Relaxed crystal structures

Fe2TcIn (P4/nmm), relaxed in r2SCAN:
{"group": "P4/nmm", "origin": 2, "cell": {"a": 2.925, "c": 14.002}, "sites": [["In", "2c", 0.25, 0.25, 0.1022], ["Tc", "2c", 0.25, 0.25, 0.7521], ["Fe", "2c", 0.25, 0.25, 0.3502], ["Fe", "2c", 0.25, 0.25, 0.5488]]}

Fe2TcIn (I4/mmm), relaxed in r2SCAN:
{"group": "I4/mmm", "cell": {"a": 2.926, "c": 28.066}, "sites": [["In", "4e", 0, 0, 0.0517], ["Tc", "4e", 0, 0, 0.3755], ["Fe", "4e", 0, 0, 0.1751], ["Fe", "4e", 0, 0, 0.2742]]}

Fe2TcTl (I4/mmm), relaxed in r2SCAN:
{"group": "I4/mmm", "cell": {"a": 2.953, "c": 28.525}, "sites": [["Tl", "4e", 0, 0, 0.0524], ["Tc", "4e", 0, 0, 0.3719], ["Fe", "4e", 0, 0, 0.1769], ["Fe", "4e", 0, 0, 0.2735]]}

Ru2MnIn (I4/mmm), relaxed in r2SCAN:
{"group": "I4/mmm", "cell": {"a": 2.97, "c": 28.762}, "sites": [["In", "4e", 0, 0, 0.0506], ["Ru", "4e", 0, 0, 0.3827], ["Mn", "4e", 0, 0, 0.1658], ["Ru", "4e", 0, 0, 0.277]]}

Fe2TcIn (Cmcm), relaxed in r2SCAN:
{"group": "Cmcm", "cell": {"a": 2.99, "b": 56.764, "c": 2.969}, "sites": [["In", "4c", 0, 0.0248, 0.25], ["In", "4c", 0, 0.0775, 0.25], ["Tc", "4c", 0, 0.387, 0.25], ["Tc", "4c", 0, 0.1384, 0.25], ["Fe", "4c", 0, 0.3335, 0.25], ["Fe", "4c", 0, 0.19, 0.25], ["Fe", "4c", 0, 0.2859, 0.25], ["Fe", "4c", 0, 0.2382, 0.25]]}

Fe2ReIn (Cmcm), relaxed in r2SCAN:
{"group": "Cmcm", "cell": {"a": 2.998, "b": 56.942, "c": 2.982}, "sites": [["In", "4c", 0, 0.0248, 0.25], ["In", "4c", 0, 0.0772, 0.25], ["Re", "4c", 0, 0.3867, 0.25], ["Re", "4c", 0, 0.1392, 0.25], ["Fe", "4c", 0, 0.3329, 0.25], ["Fe", "4c", 0, 0.1903, 0.25], ["Fe", "4c", 0, 0.2857, 0.25], ["Fe", "4c", 0, 0.2382, 0.25]]}

Fe2TcTl (Cmcm), relaxed in r2SCAN:
{"group": "Cmcm", "cell": {"a": 2.998, "b": 58.789, "c": 3.003}, "sites": [["Tl", "4c", 0, 0.0276, 0.25], ["Tl", "4c", 0, 0.0814, 0.25], ["Tc", "4c", 0, 0.381, 0.25], ["Tc", "4c", 0, 0.1429, 0.25], ["Fe", "4c", 0, 0.3301, 0.25], ["Fe", "4c", 0, 0.1924, 0.25], ["Fe", "4c", 0, 0.2844, 0.25], ["Fe", "4c", 0, 0.2386, 0.25]]}

Fe2ReIn (Cmcm), relaxed in r2SCAN:
{"group": "Cmcm", "cell": {"a": 2.995, "b": 85.603, "c": 2.994}, "sites": [["In", "4c", 0, 0.0173, 0.25], ["In", "4c", 0, 0.9498, 0.25], ["In", "4c", 0, 0.9154, 0.25], ["Re", "4c", 0, 0.6085, 0.25], ["Re", "4c", 0, 0.8743, 0.25], ["Fe", "4c", 0, 0.6442, 0.25], ["Fe", "4c", 0, 0.8405, 0.25], ["Fe", "4c", 0, 0.6755, 0.25], ["Fe", "4c", 0, 0.8086, 0.25], ["Fe", "4c", 0, 0.7073, 0.25], ["Fe", "4c", 0, 0.777, 0.25], ["Re", "4c", 0, 0.7412, 0.25]]}

Fe2ReIn (Cmcm), relaxed in r2SCAN:
{"group": "Cmcm", "cell": {"a": 2.989, "b": 115.203, "c": 2.988}, "sites": [["In", "4c", 0, 0.0126, 0.25], ["In", "4c", 0, 0.9619, 0.25], ["In", "4c", 0, 0.0629, 0.25], ["In", "4c", 0, 0.0887, 0.25], ["Re", "4c", 0, 0.3935, 0.25], ["Re", "4c", 0, 0.1193, 0.25], ["Fe", "4c", 0, 0.3668, 0.25], ["Fe", "4c", 0, 0.1446, 0.25], ["Fe", "4c", 0, 0.3434, 0.25], ["Fe", "4c", 0, 0.1686, 0.25], ["Fe", "4c", 0, 0.3198, 0.25], ["Re", "4c", 0, 0.1939, 0.25], ["Re", "4c", 0, 0.293, 0.25], ["Fe", "4c", 0, 0.2206, 0.25], ["Fe", "4c", 0, 0.2678, 0.25], ["Fe", "4c", 0, 0.2441, 0.25]]}
